Relaxed structures: V3PtB4

In V3PtB4, every V atom was replaced by Ti or Mo. Each began in the structure of V3PtB4, and the atoms and the lattice relaxed within its symmetry.

V3PtB4 (Pmmm), relaxed in SG4 (VASP):
{"group": "Pmmm", "cell": {"a": 2.964, "b": 3.079, "c": 8.129}, "sites": [["B", "2r", 0, 0.5, 0.2197], ["B", "2t", 0.5, 0.5, 0.1067], ["Pt", "1g", 0, 0.5, 0.5], ["V", "1a", 0, 0, 0], ["V", "2s", 0.5, 0, 0.2956]]}

Ti3PtB4 (Pmmm), relaxed in PBEsol (GPAW):
{"group": "Pmmm", "cell": {"a": 3.02, "b": 3.28, "c": 8.159}, "sites": [["B", "2r", 0, 0.5, 0.2172], ["B", "2t", 0.5, 0.5, 0.107], ["Pt", "1g", 0, 0.5, 0.5], ["Ti", "1a", 0, 0, 0], ["Ti", "2s", 0.5, 0, 0.3037]]}

Ti3PtB4 (Pmmm), relaxed in SG4 (VASP):
{"group": "Pmmm", "cell": {"a": 3.02, "b": 3.275, "c": 8.156}, "sites": [["B", "2r", 0, 0.5, 0.2175], ["B", "2t", 0.5, 0.5, 0.107], ["Pt", "1g", 0, 0.5, 0.5], ["Ti", "1a", 0, 0, 0], ["Ti", "2s", 0.5, 0, 0.3038]]}

Mo3PtB4 (Pmmm), relaxed in PBEsol (GPAW):
{"group": "Pmmm", "cell": {"a": 3.055, "b": 3.176, "c": 8.461}, "sites": [["B", "2r", 0, 0.5, 0.2209], ["B", "2t", 0.5, 0.5, 0.1071], ["Mo", "1a", 0, 0, 0], ["Mo", "2s", 0.5, 0, 0.2962], ["Pt", "1g", 0, 0.5, 0.5]]}

Mo3PtB4 (Pmmm), relaxed in SG4 (VASP):
{"group": "Pmmm", "cell": {"a": 3.054, "b": 3.173, "c": 8.46}, "sites": [["B", "2r", 0, 0.5, 0.2211], ["B", "2t", 0.5, 0.5, 0.107], ["Mo", "1a", 0, 0, 0], ["Mo", "2s", 0.5, 0, 0.2963], ["Pt", "1g", 0, 0.5, 0.5]]}

Ti3PtB4 (Pmmm), held on the lattice of V3PtB4, relaxed in r2SCAN (VASP):
{"group": "Pmmm", "cell": {"a": 2.975, "b": 3.108, "c": 8.142}, "sites": [["B", "2r", 0, 0.5, 0.2151], ["B", "2t", 0.5, 0.5, 0.1061], ["Pt", "1g", 0, 0.5, 0.5], ["Ti", "1a", 0, 0, 0], ["Ti", "2s", 0.5, 0, 0.3038]]}

Ti3PtB4 (Pmmm), held on the lattice of V3PtB4, relaxed in PBEsol (GPAW):
{"group": "Pmmm", "cell": {"a": 2.967, "b": 3.091, "c": 8.134}, "sites": [["B", "2r", 0, 0.5, 0.2153], ["B", "2t", 0.5, 0.5, 0.1061], ["Pt", "1g", 0, 0.5, 0.5], ["Ti", "1a", 0, 0, 0], ["Ti", "2s", 0.5, 0, 0.3041]]}

Ti3PtB4 (Pmmm), held on the lattice of V3PtB4, relaxed in SG4 (VASP):
{"group": "Pmmm", "cell": {"a": 2.964, "b": 3.08, "c": 8.125}, "sites": [["B", "2r", 0, 0.5, 0.2154], ["B", "2t", 0.5, 0.5, 0.1061], ["Pt", "1g", 0, 0.5, 0.5], ["Ti", "1a", 0, 0, 0], ["Ti", "2s", 0.5, 0, 0.3041]]}
